Relaxed structures from a DFT study of an adlayer of atomic B on Ru(10-11)

They can include metastable forms and reference structures, such as a clean host or a free molecule. Learned potentials proposed many of the starting structures, and made any amorphous part.

A slab (B11Ru56), relaxed in rev-vdW-DF2 with the first 28 atoms held:
67
Lattice="9.7555 0 0 -4.8777 9.4871 0 0 0 22.5" pbc="T T F"
Ru 3.493 0 6
Ru 8.371 1.355 6
Ru 3.493 2.711 6
Ru -1.385 4.066 6
Ru 3.493 5.421 6
Ru -1.385 6.777 6
Ru 3.493 8.132 6
Ru 0.866 0 6.343
Ru 5.743 1.355 6.343
Ru 0.866 2.711 6.343
Ru 5.744 4.066 6.343
Ru 0.866 5.421 6.343
Ru 5.744 6.777 6.343
Ru 0.866 8.132 6.343
Ru 7.241 0 8.058
Ru 2.363 1.355 8.058
Ru 7.241 2.711 8.058
Ru 2.363 4.066 8.058
Ru -2.515 5.421 8.058
Ru 2.363 6.777 8.058
Ru -2.515 8.132 8.058
Ru 4.614 0 8.401
Ru -0.264 1.355 8.401
Ru 4.614 2.711 8.401
Ru -0.264 4.066 8.401
Ru 4.614 5.421 8.401
Ru -0.264 6.777 8.401
Ru 4.614 8.132 8.401
Ru 6.12 1.374 10.087
Ru 1.204 2.71 10.079
Ru 6.107 4.064 10.124
Ru 1.216 5.427 10.089
Ru 6.096 6.773 10.085
Ru 1.238 8.119 10.099
Ru -3.643 9.485 10.104
Ru 3.444 1.369 10.448
Ru 8.345 2.708 10.488
Ru 3.46 4.069 10.484
Ru -1.415 5.444 10.451
Ru 3.463 6.766 10.467
Ru -1.419 8.117 10.465
Ru 3.464 9.472 10.455
Ru 4.984 0.005 12.035
Ru 0.154 1.332 12.227
Ru 4.971 2.708 12.223
Ru 0.12 4.082 12.209
Ru 5.005 5.426 12.22
Ru 0.101 6.803 12.231
Ru 5.038 8.137 12.208
Ru 7.244 1.327 12.532
Ru 2.339 2.706 12.509
Ru 2.333 5.428 12.49
Ru -2.53 6.77 12.519
Ru 2.357 8.132 12.623
Ru -2.445 9.467 12.58
Ru 7.225 4.046 12.676
B -1.055 2.686 13.185
B 3.718 4.088 13.168
B -1.101 5.438 13.221
B 3.793 6.768 13.185
B 3.828 9.467 13.218
B 3.702 1.435 13.465
B -1.111 8.022 13.531
B 0.594 8.285 13.782
B 6.356 2.672 13.94
B 5.394 1.326 13.985
B 4.3 0.016 14.18

A slab (B11Ru56), relaxed in rev-vdW-DF2 with the first 28 atoms held:
67
Lattice="9.7555 0 0 -4.8777 9.4871 0 0 0 22.5" pbc="T T F"
Ru 3.493 0 6
Ru 8.371 1.355 6
Ru 3.493 2.711 6
Ru -1.385 4.066 6
Ru 3.493 5.421 6
Ru -1.385 6.777 6
Ru 3.493 8.132 6
Ru 0.866 0 6.343
Ru 5.743 1.355 6.343
Ru 0.866 2.711 6.343
Ru 5.744 4.066 6.343
Ru 0.866 5.421 6.343
Ru 5.744 6.777 6.343
Ru 0.866 8.132 6.343
Ru 7.241 0 8.058
Ru 2.363 1.355 8.058
Ru 7.241 2.711 8.058
Ru 2.363 4.066 8.058
Ru -2.515 5.421 8.058
Ru 2.363 6.777 8.058
Ru -2.515 8.132 8.058
Ru 4.614 0 8.401
Ru -0.264 1.355 8.401
Ru 4.614 2.711 8.401
Ru -0.264 4.066 8.401
Ru 4.614 5.421 8.401
Ru -0.264 6.777 8.401
Ru 4.614 8.132 8.401
Ru 1.236 0.003 10.119
Ru 6.129 1.378 10.096
Ru 1.199 2.721 10.082
Ru 6.098 4.056 10.11
Ru 1.212 5.429 10.077
Ru 6.078 6.777 10.093
Ru 1.235 8.105 10.088
Ru 3.44 1.4 10.446
Ru -1.441 8.097 10.446
Ru 8.348 2.72 10.481
Ru 3.467 4.069 10.503
Ru -1.424 5.425 10.489
Ru 3.478 6.764 10.489
Ru 3.455 9.479 10.501
Ru 0.09 9.478 11.949
Ru 0.173 1.343 12.239
Ru 4.976 2.697 12.23
Ru 0.172 4.078 12.21
Ru 4.992 5.415 12.208
Ru 0.138 6.791 12.241
Ru 5.012 8.12 12.232
Ru 2.376 2.708 12.501
Ru 7.229 4.078 12.513
Ru 2.389 5.427 12.533
Ru -2.523 6.783 12.503
Ru 7.225 1.358 12.601
Ru 2.366 8.127 12.57
Ru -2.466 9.48 12.585
B -1.078 2.723 13.148
B -1.112 5.427 13.176
B 3.805 9.476 13.204
B 3.772 1.502 13.531
B 3.779 3.938 13.523
B 3.809 6.858 13.532
B -1.086 8.019 13.488
B 5.48 1.036 13.771
B 0.63 8.489 13.774
B 4.183 0.007 14.165
B 3.905 5.394 14.154

A slab (B14Ru56), relaxed in rev-vdW-DF2 with the first 28 atoms held:
70
Lattice="9.7555 0 0 -4.8777 9.4871 0 0 0 22.5" pbc="T T F"
Ru 3.493 0 6
Ru 8.371 1.355 6
Ru 3.493 2.711 6
Ru -1.385 4.066 6
Ru 3.493 5.421 6
Ru -1.385 6.777 6
Ru 3.493 8.132 6
Ru 0.866 0 6.343
Ru 5.743 1.355 6.343
Ru 0.866 2.711 6.343
Ru 5.744 4.066 6.343
Ru 0.866 5.421 6.343
Ru 5.744 6.777 6.343
Ru 0.866 8.132 6.343
Ru 7.241 0 8.058
Ru 2.363 1.355 8.058
Ru 7.241 2.711 8.058
Ru 2.363 4.066 8.058
Ru -2.515 5.421 8.058
Ru 2.363 6.777 8.058
Ru -2.515 8.132 8.058
Ru 4.614 0 8.401
Ru -0.264 1.355 8.401
Ru 4.614 2.711 8.401
Ru -0.264 4.066 8.401
Ru 4.614 5.421 8.401
Ru -0.264 6.777 8.401
Ru 4.614 8.132 8.401
Ru 1.236 0.021 10.109
Ru 6.098 1.367 10.098
Ru 1.212 2.713 10.087
Ru 6.095 4.055 10.103
Ru 1.204 5.435 10.093
Ru 6.093 6.762 10.097
Ru 1.232 8.117 10.099
Ru 8.322 0.007 10.471
Ru 3.463 1.356 10.472
Ru 8.339 2.716 10.489
Ru 3.454 4.076 10.481
Ru -1.438 5.415 10.483
Ru 3.467 6.754 10.472
Ru -1.429 8.127 10.477
Ru 4.987 8.162 12.07
Ru 0.168 9.485 12.071
Ru 0.13 1.315 12.187
Ru 0.146 4.071 12.181
Ru 5.02 5.448 12.23
Ru 5.004 2.71 12.251
Ru 0.123 6.777 12.252
Ru 2.426 0.005 12.489
Ru 7.271 4.021 12.523
Ru 2.367 5.436 12.487
Ru 2.361 2.679 12.605
Ru -2.529 6.819 12.605
Ru 7.338 1.366 12.735
Ru 2.452 8.099 12.713
B 3.756 4.092 13.174
B -1.143 5.407 13.153
B 3.754 1.393 13.547
B -0.976 2.729 13.507
B 3.802 6.615 13.536
B -1.131 8.097 13.545
B 8.796 0.077 13.633
B 0.687 2.697 13.745
B 5.486 6.933 13.79
B 5.434 1.429 13.87
B 0.547 8.073 13.874
B 6.298 0.006 14.002
B 4.282 8.099 14.19
B 4.522 0.005 14.267

A slab (B14Ru56), relaxed in rev-vdW-DF2 with the first 28 atoms held:
70
Lattice="9.7555 0 0 -4.8777 9.4871 0 0 0 22.5" pbc="T T F"
Ru 3.493 0 6
Ru 8.371 1.355 6
Ru 3.493 2.711 6
Ru -1.385 4.066 6
Ru 3.493 5.421 6
Ru -1.385 6.777 6
Ru 3.493 8.132 6
Ru 0.866 0 6.343
Ru 5.743 1.355 6.343
Ru 0.866 2.711 6.343
Ru 5.744 4.066 6.343
Ru 0.866 5.421 6.343
Ru 5.744 6.777 6.343
Ru 0.866 8.132 6.343
Ru 7.241 0 8.058
Ru 2.363 1.355 8.058
Ru 7.241 2.711 8.058
Ru 2.363 4.066 8.058
Ru -2.515 5.421 8.058
Ru 2.363 6.777 8.058
Ru -2.515 8.132 8.058
Ru 4.614 0 8.401
Ru -0.264 1.355 8.401
Ru 4.614 2.711 8.401
Ru -0.264 4.066 8.401
Ru 4.614 5.421 8.401
Ru -0.264 6.777 8.401
Ru 4.614 8.132 8.401
Ru 1.23 0.013 10.114
Ru 6.099 1.366 10.091
Ru 1.216 2.701 10.094
Ru 6.098 4.05 10.124
Ru 1.238 5.455 10.117
Ru 6.077 6.776 10.079
Ru 1.239 8.12 10.096
Ru 8.345 0 10.497
Ru 3.458 1.363 10.461
Ru 8.337 2.699 10.465
Ru 3.444 4.067 10.492
Ru -1.433 5.422 10.455
Ru 3.479 6.796 10.466
Ru -1.433 8.114 10.471
Ru 4.991 0.007 12.046
Ru 0.112 4.09 12.032
Ru 5.068 5.425 12.208
Ru 0.073 6.748 12.2
Ru 5.07 8.125 12.222
Ru 0.132 1.356 12.255
Ru 4.991 2.727 12.259
Ru 7.302 4.069 12.518
Ru -2.494 6.762 12.535
Ru -2.462 9.477 12.528
Ru 7.259 1.371 12.637
Ru 2.355 2.71 12.638
Ru 2.382 5.409 12.594
Ru 2.384 8.098 12.631
B 3.82 4.102 13.215
B 3.852 6.758 13.201
B 3.825 9.459 13.189
B 3.738 1.403 13.547
B -1.111 2.648 13.529
B -1.106 5.463 13.515
B -1.147 8.038 13.538
B 0.533 8.05 13.826
B 5.412 1.403 13.871
B 0.539 2.771 13.889
B 1.287 4.257 13.908
B 1.396 9.473 13.981
B -0.468 4.101 14.225
B -0.405 9.463 14.225

A slab (B14Ru56), relaxed in rev-vdW-DF2 with the first 28 atoms held:
70
Lattice="9.7555 0 0 -4.8777 9.4871 0 0 0 22.5" pbc="T T F"
Ru 3.493 0 6
Ru 8.371 1.355 6
Ru 3.493 2.711 6
Ru -1.385 4.066 6
Ru 3.493 5.421 6
Ru -1.385 6.777 6
Ru 3.493 8.132 6
Ru 0.866 0 6.343
Ru 5.743 1.355 6.343
Ru 0.866 2.711 6.343
Ru 5.744 4.066 6.343
Ru 0.866 5.421 6.343
Ru 5.744 6.777 6.343
Ru 0.866 8.132 6.343
Ru 7.241 0 8.058
Ru 2.363 1.355 8.058
Ru 7.241 2.711 8.058
Ru 2.363 4.066 8.058
Ru -2.515 5.421 8.058
Ru 2.363 6.777 8.058
Ru -2.515 8.132 8.058
Ru 4.614 0 8.401
Ru -0.264 1.355 8.401
Ru 4.614 2.711 8.401
Ru -0.264 4.066 8.401
Ru 4.614 5.421 8.401
Ru -0.264 6.777 8.401
Ru 4.614 8.132 8.401
Ru 6.126 1.38 10.135
Ru 1.203 2.733 10.13
Ru 6.096 4.058 10.085
Ru 1.216 5.426 10.068
Ru 6.088 6.778 10.114
Ru 1.225 8.089 10.128
Ru -3.633 9.482 10.118
Ru 3.45 1.376 10.494
Ru 8.33 2.737 10.471
Ru 3.456 4.07 10.483
Ru -1.425 5.426 10.468
Ru 3.453 6.76 10.488
Ru -1.425 8.11 10.467
Ru 3.444 9.473 10.481
Ru 5.041 0.003 12.01
Ru 0.134 1.329 12.032
Ru 5.014 8.153 12.109
Ru 0.104 4.115 12.173
Ru 5.017 5.428 12.224
Ru 0.116 6.779 12.195
Ru 5.042 2.691 12.262
Ru 7.244 4.13 12.46
Ru 2.331 5.413 12.476
Ru -2.523 6.742 12.58
Ru 7.33 1.376 12.722
Ru 2.37 2.696 12.671
Ru 2.433 8.093 12.72
Ru 2.479 0.011 12.751
B 3.763 4.099 13.194
B -1.122 2.954 13.492
B 3.861 1.467 13.555
B 3.745 6.498 13.554
B -1.087 7.922 13.568
B 5.543 1.13 13.801
B 0.53 2.779 13.838
B 5.457 6.9 13.776
B 0.606 8.225 13.764
B 1.198 1.224 13.891
B 3.752 9.48 13.866
B -0.546 1.51 14.188
B 4.173 7.956 14.184
B -0.566 9.438 14.153

A slab (B14Ru56), relaxed in rev-vdW-DF2 with the first 28 atoms held:
70
Lattice="9.7555 0 0 -4.8777 9.4871 0 0 0 22.5" pbc="T T F"
Ru 3.493 0 6
Ru 8.371 1.355 6
Ru 3.493 2.711 6
Ru -1.385 4.066 6
Ru 3.493 5.421 6
Ru -1.385 6.777 6
Ru 3.493 8.132 6
Ru 0.866 0 6.343
Ru 5.743 1.355 6.343
Ru 0.866 2.711 6.343
Ru 5.744 4.066 6.343
Ru 0.866 5.421 6.343
Ru 5.744 6.777 6.343
Ru 0.866 8.132 6.343
Ru 7.241 0 8.058
Ru 2.363 1.355 8.058
Ru 7.241 2.711 8.058
Ru 2.363 4.066 8.058
Ru -2.515 5.421 8.058
Ru 2.363 6.777 8.058
Ru -2.515 8.132 8.058
Ru 4.614 0 8.401
Ru -0.264 1.355 8.401
Ru 4.614 2.711 8.401
Ru -0.264 4.066 8.401
Ru 4.614 5.421 8.401
Ru -0.264 6.777 8.401
Ru 4.614 8.132 8.401
Ru 1.221 0.004 10.1
Ru 6.113 1.365 10.122
Ru 1.227 2.727 10.081
Ru 6.097 4.046 10.09
Ru 1.218 5.434 10.099
Ru 6.085 6.773 10.079
Ru 1.219 8.124 10.09
Ru 3.457 1.366 10.462
Ru 8.351 2.72 10.464
Ru 3.462 4.083 10.48
Ru -1.437 5.419 10.477
Ru 3.469 6.781 10.497
Ru -1.429 8.123 10.466
Ru 3.448 9.468 10.49
Ru 5.005 0.005 12.079
Ru 0.142 1.371 12.13
Ru 0.145 4.078 12.179
Ru 5.041 5.428 12.191
Ru 0.125 6.777 12.223
Ru 4.992 8.112 12.216
Ru 5.013 2.695 12.258
Ru 7.253 4.015 12.52
Ru 2.398 5.444 12.497
Ru -2.527 6.798 12.502
Ru -2.497 9.468 12.479
Ru 2.368 2.703 12.598
Ru 2.388 8.109 12.605
Ru 7.335 1.339 12.876
B -1.159 5.411 13.138
B 3.791 4.111 13.186
B 9.007 0.067 13.448
B 3.723 1.343 13.498
B -0.975 2.763 13.52
B 3.906 6.632 13.533
B -1.152 8.102 13.489
B 0.691 2.689 13.74
B 0.524 8.09 13.815
B 5.373 1.387 13.879
B 4.037 8.071 14.246
B -0.386 9.462 14.297
B 6.242 0.01 14.447
B 2.929 9.266 14.58

A slab (B16Ru56), relaxed in rev-vdW-DF2 with the first 28 atoms held:
72
Lattice="9.7555 0 0 -4.8777 9.4871 0 0 0 22.5" pbc="T T F"
Ru 3.493 0 6
Ru 8.371 1.355 6
Ru 3.493 2.711 6
Ru -1.385 4.066 6
Ru 3.493 5.421 6
Ru -1.385 6.777 6
Ru 3.493 8.132 6
Ru 0.866 0 6.343
Ru 5.743 1.355 6.343
Ru 0.866 2.711 6.343
Ru 5.744 4.066 6.343
Ru 0.866 5.421 6.343
Ru 5.744 6.777 6.343
Ru 0.866 8.132 6.343
Ru 7.241 0 8.058
Ru 2.363 1.355 8.058
Ru 7.241 2.711 8.058
Ru 2.363 4.066 8.058
Ru -2.515 5.421 8.058
Ru 2.363 6.777 8.058
Ru -2.515 8.132 8.058
Ru 4.614 0 8.401
Ru -0.264 1.355 8.401
Ru 4.614 2.711 8.401
Ru -0.264 4.066 8.401
Ru 4.614 5.421 8.401
Ru -0.264 6.777 8.401
Ru 4.614 8.132 8.401
Ru 6.116 1.369 10.132
Ru 1.216 2.725 10.105
Ru 6.082 4.059 10.089
Ru 1.206 5.428 10.086
Ru 6.088 6.778 10.114
Ru 1.231 8.115 10.106
Ru -3.635 9.483 10.093
Ru 3.453 1.366 10.49
Ru 8.324 2.753 10.46
Ru 3.461 4.073 10.481
Ru -1.432 5.423 10.501
Ru 3.452 6.751 10.471
Ru -1.408 8.105 10.456
Ru 3.443 9.477 10.454
Ru 0.121 1.348 12.01
Ru 4.991 8.162 12.062
Ru 0.139 9.48 12.108
Ru 0.131 4.054 12.227
Ru 5.028 5.461 12.228
Ru 5.013 2.686 12.26
Ru 0.131 6.804 12.252
Ru 7.246 4.052 12.506
Ru 2.364 5.409 12.491
Ru 2.387 0.016 12.564
Ru 7.335 1.344 12.636
Ru -2.524 6.841 12.647
Ru 2.366 2.668 12.712
Ru 2.46 8.116 12.68
B 3.777 4.095 13.181
B -1.137 5.421 13.161
B -1.107 2.812 13.501
B 3.755 6.553 13.531
B 3.83 1.289 13.564
B -1.064 8.181 13.57
B 5.414 6.99 13.798
B 1.225 1.135 13.854
B 5.514 1.392 13.852
B 0.519 2.655 13.9
B 0.624 8.098 13.865
B -0.522 1.331 14.206
B 4.147 8.071 14.16
B 4.717 0.003 14.392
B 6.5 0.008 14.354
B 8.17 0.001 14.472

A slab (B16Ru56), relaxed in rev-vdW-DF2 with the first 28 atoms held:
72
Lattice="9.7555 0 0 -4.8777 9.4871 0 0 0 22.5" pbc="T T F"
Ru 3.493 0 6
Ru 8.371 1.355 6
Ru 3.493 2.711 6
Ru -1.385 4.066 6
Ru 3.493 5.421 6
Ru -1.385 6.777 6
Ru 3.493 8.132 6
Ru 0.866 0 6.343
Ru 5.743 1.355 6.343
Ru 0.866 2.711 6.343
Ru 5.744 4.066 6.343
Ru 0.866 5.421 6.343
Ru 5.744 6.777 6.343
Ru 0.866 8.132 6.343
Ru 7.241 0 8.058
Ru 2.363 1.355 8.058
Ru 7.241 2.711 8.058
Ru 2.363 4.066 8.058
Ru -2.515 5.421 8.058
Ru 2.363 6.777 8.058
Ru -2.515 8.132 8.058
Ru 4.614 0 8.401
Ru -0.264 1.355 8.401
Ru 4.614 2.711 8.401
Ru -0.264 4.066 8.401
Ru 4.614 5.421 8.401
Ru -0.264 6.777 8.401
Ru 4.614 8.132 8.401
Ru 1.249 0.015 10.113
Ru 6.1 1.374 10.096
Ru 1.215 2.702 10.118
Ru 6.1 4.065 10.107
Ru 1.214 5.448 10.094
Ru 6.089 6.768 10.097
Ru 1.227 8.114 10.1
Ru 8.325 0.006 10.471
Ru 3.457 1.368 10.471
Ru 8.334 2.73 10.474
Ru 3.454 4.085 10.479
Ru -1.416 5.423 10.48
Ru 3.464 6.758 10.467
Ru -1.417 8.101 10.482
Ru 0.155 4.096 12.123
Ru 5.021 8.162 12.063
Ru 0.132 9.468 12.077
Ru 0.084 1.353 12.176
Ru 5.017 2.725 12.24
Ru 5.047 5.444 12.203
Ru 0.13 6.767 12.261
Ru 7.242 1.311 12.528
Ru 7.337 4.081 12.55
Ru 2.385 5.459 12.5
Ru 2.405 0.03 12.614
Ru 2.359 2.693 12.649
Ru -2.463 6.782 12.603
Ru 2.476 8.111 12.78
B 3.767 4.108 13.153
B 3.801 1.396 13.54
B -1.229 2.57 13.459
B 3.866 6.665 13.544
B -1.1 5.471 13.575
B -1.099 8.063 13.59
B 5.551 6.839 13.765
B 5.467 1.431 13.857
B 0.464 2.813 13.934
B 0.583 8.073 13.88
B -4.393 9.376 13.938
B 6.349 0.02 13.996
B 1.284 1.343 13.999
B -0.758 3.998 14.165
B 4.357 8.116 14.166
B 4.563 0.003 14.277

A slab (B16Ru56), relaxed in rev-vdW-DF2 with the first 28 atoms held:
72
Lattice="9.7555 0 0 -4.8777 9.4871 0 0 0 22.5" pbc="T T F"
Ru 3.493 0 6
Ru 8.371 1.355 6
Ru 3.493 2.711 6
Ru -1.385 4.066 6
Ru 3.493 5.421 6
Ru -1.385 6.777 6
Ru 3.493 8.132 6
Ru 0.866 0 6.343
Ru 5.743 1.355 6.343
Ru 0.866 2.711 6.343
Ru 5.744 4.066 6.343
Ru 0.866 5.421 6.343
Ru 5.744 6.777 6.343
Ru 0.866 8.132 6.343
Ru 7.241 0 8.058
Ru 2.363 1.355 8.058
Ru 7.241 2.711 8.058
Ru 2.363 4.066 8.058
Ru -2.515 5.421 8.058
Ru 2.363 6.777 8.058
Ru -2.515 8.132 8.058
Ru 4.614 0 8.401
Ru -0.264 1.355 8.401
Ru 4.614 2.711 8.401
Ru -0.264 4.066 8.401
Ru 4.614 5.421 8.401
Ru -0.264 6.777 8.401
Ru 4.614 8.132 8.401
Ru 1.225 0.001 10.097
Ru 6.113 1.368 10.117
Ru 1.212 2.719 10.098
Ru 6.085 4.055 10.084
Ru 1.207 5.433 10.084
Ru 6.087 6.77 10.099
Ru 1.234 8.119 10.116
Ru 3.451 1.357 10.487
Ru 8.335 2.741 10.465
Ru 3.451 4.064 10.483
Ru -1.429 5.425 10.486
Ru 3.454 6.75 10.466
Ru -1.429 8.129 10.489
Ru 3.432 9.485 10.455
Ru 0.121 1.347 12.091
Ru 4.999 8.143 12.092
Ru 0.15 9.486 12.123
Ru 0.137 4.053 12.208
Ru 5.013 5.436 12.206
Ru 5.011 2.686 12.27
Ru 0.132 6.798 12.269
Ru 2.382 0.002 12.526
Ru 7.243 4.063 12.492
Ru 2.364 5.424 12.489
Ru 2.361 2.67 12.646
Ru -2.515 6.822 12.643
Ru 7.32 1.368 12.687
Ru 2.443 8.12 12.684
B 3.757 4.079 13.179
B -1.127 5.407 13.182
B -1.108 2.934 13.534
B 3.77 6.551 13.535
B 3.802 1.303 13.564
B -1.074 8.18 13.565
B 0.002 0.001 13.8
B 0.586 2.657 13.795
B 5.463 6.83 13.792
B 5.492 1.386 13.875
B 0.617 8.101 13.872
B -0.684 1.48 14.19
B 4.193 8.008 14.187
B 6.493 0.002 14.37
B -0.197 9.485 14.396
B 8.165 0 14.519

A slab (B16Ru56), relaxed in rev-vdW-DF2 with the first 28 atoms held:
72
Lattice="9.7555 0 0 -4.8777 9.4871 0 0 0 22.5" pbc="T T F"
Ru 3.493 0 6
Ru 8.371 1.355 6
Ru 3.493 2.711 6
Ru -1.385 4.066 6
Ru 3.493 5.421 6
Ru -1.385 6.777 6
Ru 3.493 8.132 6
Ru 0.866 0 6.343
Ru 5.743 1.355 6.343
Ru 0.866 2.711 6.343
Ru 5.744 4.066 6.343
Ru 0.866 5.421 6.343
Ru 5.744 6.777 6.343
Ru 0.866 8.132 6.343
Ru 7.241 0 8.058
Ru 2.363 1.355 8.058
Ru 7.241 2.711 8.058
Ru 2.363 4.066 8.058
Ru -2.515 5.421 8.058
Ru 2.363 6.777 8.058
Ru -2.515 8.132 8.058
Ru 4.614 0 8.401
Ru -0.264 1.355 8.401
Ru 4.614 2.711 8.401
Ru -0.264 4.066 8.401
Ru 4.614 5.421 8.401
Ru -0.264 6.777 8.401
Ru 4.614 8.132 8.401
Ru 6.097 1.371 10.099
Ru 1.219 2.706 10.096
Ru 6.105 4.059 10.109
Ru 1.205 5.446 10.08
Ru 6.097 6.765 10.084
Ru 1.232 8.118 10.095
Ru 1.256 0.013 10.152
Ru 8.335 0.019 10.475
Ru 3.46 1.375 10.475
Ru 8.341 2.715 10.492
Ru 3.47 4.094 10.454
Ru -1.425 5.411 10.478
Ru 3.471 6.756 10.462
Ru -1.418 8.096 10.459
Ru 0.135 9.473 12.043
Ru 0.15 4.095 12.121
Ru 4.985 8.144 12.065
Ru 0.112 1.352 12.239
Ru 5.022 2.732 12.242
Ru 5.054 5.452 12.212
Ru 0.102 6.758 12.226
Ru 2.375 5.435 12.475
Ru 2.377 2.75 12.573
Ru 7.349 4.073 12.57
Ru -2.493 6.786 12.6
Ru 2.432 0.036 12.709
Ru 7.284 1.299 12.652
Ru 2.431 8.07 12.722
B 3.793 4.144 13.176
B 3.752 1.464 13.544
B -1.194 2.599 13.524
B 3.814 6.584 13.537
B 8.794 0.036 13.591
B -1.105 5.484 13.58
B -1.146 7.985 13.618
B 5.505 6.939 13.778
B 1.446 1.413 13.927
B 5.409 1.419 13.869
B 0.53 8.049 13.865
B 0.513 2.805 13.965
B 1.374 9.476 13.977
B -0.695 4.034 14.184
B 4.256 8.069 14.185
B -0.44 9.473 14.187

A slab (B21Ru56), relaxed in rev-vdW-DF2 with the first 28 atoms held:
77
Lattice="9.7555 0 0 -4.8777 9.4871 0 0 0 22.5" pbc="T T F"
Ru 3.493 0 6
Ru 8.371 1.355 6
Ru 3.493 2.711 6
Ru -1.385 4.066 6
Ru 3.493 5.421 6
Ru -1.385 6.777 6
Ru 3.493 8.132 6
Ru 0.866 0 6.343
Ru 5.743 1.355 6.343
Ru 0.866 2.711 6.343
Ru 5.744 4.066 6.343
Ru 0.866 5.421 6.343
Ru 5.744 6.777 6.343
Ru 0.866 8.132 6.343
Ru 7.241 0 8.058
Ru 2.363 1.355 8.058
Ru 7.241 2.711 8.058
Ru 2.363 4.066 8.058
Ru -2.515 5.421 8.058
Ru 2.363 6.777 8.058
Ru -2.515 8.132 8.058
Ru 4.614 0 8.401
Ru -0.264 1.355 8.401
Ru 4.614 2.711 8.401
Ru -0.264 4.066 8.401
Ru 4.614 5.421 8.401
Ru -0.264 6.777 8.401
Ru 4.614 8.132 8.401
Ru 1.225 0.004 10.101
Ru 6.099 1.352 10.09
Ru 1.247 2.713 10.109
Ru 6.098 4.07 10.088
Ru 1.224 5.414 10.102
Ru 6.117 6.771 10.112
Ru 1.239 8.142 10.109
Ru -1.404 8.144 10.45
Ru 8.34 0.006 10.499
Ru 3.462 1.35 10.483
Ru 8.333 2.709 10.478
Ru 3.463 4.065 10.486
Ru -1.419 5.408 10.498
Ru 3.472 6.759 10.451
Ru 5.025 0.025 12.131
Ru 0.151 1.363 12.088
Ru 5.066 2.711 12.107
Ru 0.152 4.058 12.086
Ru 5.025 5.398 12.13
Ru 0.171 6.784 12.105
Ru 5.046 8.125 12.108
Ru 2.422 0.005 12.639
Ru 2.424 5.42 12.644
Ru 7.351 1.336 12.698
Ru 7.351 4.089 12.698
Ru -2.414 6.764 12.706
Ru 2.464 8.148 12.709
Ru 2.45 2.714 12.913
B 8.859 0.102 13.522
B 3.835 1.256 13.524
B 3.834 4.168 13.529
B -0.897 5.32 13.521
B 3.905 6.675 13.468
B -0.975 8.234 13.462
B -1.038 2.713 13.597
B 1.115 1.13 14.03
B 5.508 1.421 13.988
B 5.508 4.002 13.982
B 1.107 4.292 14.029
B 6.132 5.554 14.03
B 1.257 9.359 14.03
B 0.564 2.71 14.197
B 4.385 2.711 14.232
B 0.712 5.931 14.196
B 5.557 7.159 14.192
B 0.678 7.753 14.185
B -4.165 8.979 14.197
B -0.713 6.813 14.256
B 4.165 8.099 14.259

A slab (B21Ru56), relaxed in rev-vdW-DF2 with the first 28 atoms held:
77
Lattice="9.7555 0 0 -4.8777 9.4871 0 0 0 22.5" pbc="T T F"
Ru 3.493 0 6
Ru 8.371 1.355 6
Ru 3.493 2.711 6
Ru -1.385 4.066 6
Ru 3.493 5.421 6
Ru -1.385 6.777 6
Ru 3.493 8.132 6
Ru 0.866 0 6.343
Ru 5.743 1.355 6.343
Ru 0.866 2.711 6.343
Ru 5.744 4.066 6.343
Ru 0.866 5.421 6.343
Ru 5.744 6.777 6.343
Ru 0.866 8.132 6.343
Ru 7.241 0 8.058
Ru 2.363 1.355 8.058
Ru 7.241 2.711 8.058
Ru 2.363 4.066 8.058
Ru -2.515 5.421 8.058
Ru 2.363 6.777 8.058
Ru -2.515 8.132 8.058
Ru 4.614 0 8.401
Ru -0.264 1.355 8.401
Ru 4.614 2.711 8.401
Ru -0.264 4.066 8.401
Ru 4.614 5.421 8.401
Ru -0.264 6.777 8.401
Ru 4.614 8.132 8.401
Ru 1.23 0.013 10.084
Ru 6.097 1.355 10.117
Ru 1.228 2.716 10.127
Ru 6.101 4.064 10.111
Ru 1.227 5.428 10.096
Ru 6.115 6.77 10.106
Ru 1.238 8.127 10.111
Ru 8.327 0.015 10.481
Ru 3.463 1.356 10.453
Ru 8.334 2.7 10.477
Ru 3.472 4.072 10.467
Ru -1.411 5.394 10.483
Ru 3.478 6.767 10.474
Ru -1.411 8.134 10.473
Ru 4.994 0.003 12.054
Ru 5.002 2.7 12.118
Ru 0.155 4.056 12.14
Ru 5.06 5.441 12.133
Ru 0.13 6.779 12.066
Ru 5.023 8.139 12.08
Ru 0.144 1.355 12.152
Ru 2.397 0.005 12.514
Ru 2.475 5.424 12.604
Ru 7.288 1.38 12.69
Ru 7.317 4.047 12.684
Ru 2.429 8.149 12.737
Ru 2.373 2.679 12.825
Ru -2.416 6.798 12.809
B 8.696 0.065 13.524
B 3.976 1.205 13.508
B -0.85 2.711 13.49
B 3.897 4.154 13.464
B -1.048 5.372 13.516
B 3.846 6.766 13.53
B 1.426 6.665 13.932
B 5.682 0.239 14.043
B -3.431 8.265 13.964
B 6.081 5.213 14.07
B 0.566 8.123 14.11
B 0.609 0.256 14.203
B 0.683 1.897 14.223
B 5.551 1.885 14.216
B 0.705 3.53 14.207
B 5.504 3.629 14.21
B 0.639 5.166 14.196
B 5.482 6.754 14.19
B 4.075 2.721 14.252
B -0.294 6.677 14.256
B 4.585 8.207 14.272
